Relaxed point defects in CsSnI3 (Cmcm)

Each is one defect in a periodic cell, named by the atoms that it adds and removes. Nearby atoms may have rearranged, and its site needn't be the most stable one. Unless it was free, the lattice is the bulk crystal's, which may come from another functional.

One interstitial H atom (Cs10HI30Sn10, charge +1), relaxed in r2SCAN+rVV10:
51
Lattice="0 0 12.2563 -11.6609 -7.6295 0 11.6609 -7.6295 0" pbc="T T T"
I -2.305 -13.058 0.445
I 0.036 -5.537 0.435
I 2.314 -13.103 0.484
I -4.693 -5.529 0.46
I 4.734 -5.502 0.471
Cs 4.693 -11.449 3.062
Cs -4.659 -11.344 3.064
Cs 0.006 -11.324 3.059
I -7.166 -8.339 3.058
I -2.34 -8.265 3.064
I 2.448 -8.293 3.063
I 7.467 -8.322 3.061
H 9.488 -8.257 3.057
Cs -2.31 -4.108 3.063
Cs 2.341 -3.931 3.063
I -0.3 -0.68 3.059
I 2.307 -13.103 5.636
I -2.308 -13.061 5.675
I -4.691 -5.524 5.667
I 0.037 -5.536 5.693
I 4.731 -5.502 5.657
Sn -7.044 -7.625 6.127
Sn -2.345 -7.644 6.139
Sn 2.388 -7.634 6.134
Sn 7.076 -7.577 6.236
Sn 0.002 -15.192 6.263
I -4.7 -9.728 6.584
I 0.039 -9.722 6.59
I 4.772 -9.73 6.568
I -2.292 -2.114 6.64
I 2.264 -2.116 6.589
I 0.002 -14.359 9.184
Cs -2.336 -11.255 9.188
Cs 2.418 -11.323 9.189
I -2.359 -6.988 9.192
I 2.419 -6.966 9.192
I -7.073 -6.948 9.186
I 7.057 -6.796 9.19
Cs -4.656 -3.887 9.194
Cs 0.01 -3.935 9.19
Cs 4.62 -3.756 9.192
I -2.293 -2.113 11.74
I -4.698 -9.734 11.795
I 0.039 -9.72 11.786
I 4.767 -9.731 11.813
I 2.259 -2.117 11.797
Sn 0.004 -15.19 12.11
Sn 7.079 -7.576 12.147
Sn -2.343 -7.646 12.244
Sn 2.391 -7.633 12.249
Sn -7.042 -7.629 12.251

One interstitial H atom (Cs10HI30Sn10, charge -1), loosely relaxed in r2SCAN+rVV10:
51
Lattice="0 0 12.2563 -11.6609 -7.6295 0 11.6609 -7.6295 0" pbc="T T T"
Sn -6.993 -8.457 0.393
I 4.661 -5.579 0.444
I 2.219 -13.199 0.505
I -2.435 -13.129 0.507
I -4.546 -5.562 0.501
I 0.112 -5.497 0.511
H -6.994 -10.158 1.096
Cs 4.664 -11.605 3.023
Cs -0.026 -11.436 3.033
Cs -4.797 -11.226 2.98
I 2.383 -8.415 3.041
I 6.946 -8.421 3.039
Cs -2.304 -3.807 3.034
Cs 2.47 -3.595 2.982
I -0.029 -0.676 3.049
I -2.303 -8.306 3.057
I -6.995 -7.948 3.323
I -2.394 -13.114 5.541
I 0.054 -5.491 5.543
I 4.665 -5.466 5.591
I 2.275 -13.08 5.736
I -4.607 -5.453 5.734
Sn -0.021 -15.229 6.103
Sn -2.312 -7.603 6.111
Sn 2.36 -7.63 6.09
Sn 6.97 -7.629 6.086
Sn -6.998 -7.51 6.437
I 4.67 -9.767 6.606
I -4.654 -9.715 6.629
I 0.035 -9.737 6.591
I -2.36 -2.1 6.594
I 2.32 -2.085 6.633
Cs -2.259 -11.51 9.088
Cs -0.075 -3.873 9.092
I -0.059 -14.555 9.155
Cs 2.342 -11.509 9.247
I -2.284 -6.924 9.161
I 2.349 -6.915 9.156
I 6.972 -6.916 9.151
Cs -4.677 -3.878 9.245
Cs 4.664 -3.789 9.221
I -6.997 -6.93 9.33
I -4.377 -9.758 11.577
I 2.051 -2.131 11.592
I 0.029 -9.77 11.725
I -2.362 -2.142 11.726
I 4.659 -9.828 11.783
Sn -0.031 -15.158 12.238
Sn 2.332 -7.685 12.24
Sn 6.994 -7.685 12.239
Sn -2.3 -7.529 12.243

One interstitial H atom (Cs10HI30Sn10, atomic moments summing to 0.7 μB), loosely relaxed in r2SCAN+rVV10:
51
Lattice="0 0 12.2563 -11.6609 -7.6295 0 11.6609 -7.6295 0" pbc="T T T"
Sn -7.01 -8.491 0.387
I 4.679 -5.524 0.446
I 2.273 -13.22 0.471
I -2.419 -13.102 0.479
I -4.586 -5.592 0.463
I 0.064 -5.483 0.467
H -7.011 -10.164 1.087
Cs 4.672 -11.551 3.026
Cs 0.005 -11.445 3.021
Cs -4.758 -11.259 3.009
I 2.372 -8.372 3.031
I 6.962 -8.382 3.033
Cs -2.334 -3.811 3.022
Cs 2.425 -3.637 3
I -0.019 -0.657 3.048
I -2.302 -8.286 3.053
I -6.973 -7.912 3.3
I -2.378 -13.117 5.56
I 0.038 -5.492 5.559
I 4.665 -5.485 5.6
I 2.31 -13.096 5.757
I -4.637 -5.466 5.771
Sn -0.038 -15.225 6.106
Sn -2.292 -7.601 6.113
Sn 2.362 -7.637 6.091
Sn 6.97 -7.636 6.089
Sn -7.001 -7.522 6.423
I 4.665 -9.764 6.597
I -4.689 -9.689 6.623
I 0.019 -9.742 6.578
I -2.346 -2.103 6.569
I 2.358 -2.065 6.609
Cs -2.273 -11.502 9.102
Cs -0.077 -3.874 9.083
I -0.046 -14.563 9.161
I 6.986 -6.957 9.157
I -2.293 -6.942 9.17
I 2.339 -6.947 9.154
Cs 4.662 -3.843 9.195
Cs 2.349 -11.499 9.252
I -7.001 -7.046 9.34
Cs -4.681 -3.868 9.253
I -4.417 -9.736 11.617
I 2.062 -2.133 11.606
I -2.366 -2.123 11.746
I 0.045 -9.752 11.755
I 4.662 -9.808 11.797
Sn -0.044 -15.143 12.241
Sn 2.351 -7.663 12.237
Sn 6.994 -7.667 12.244
Sn -2.289 -7.522 12.25
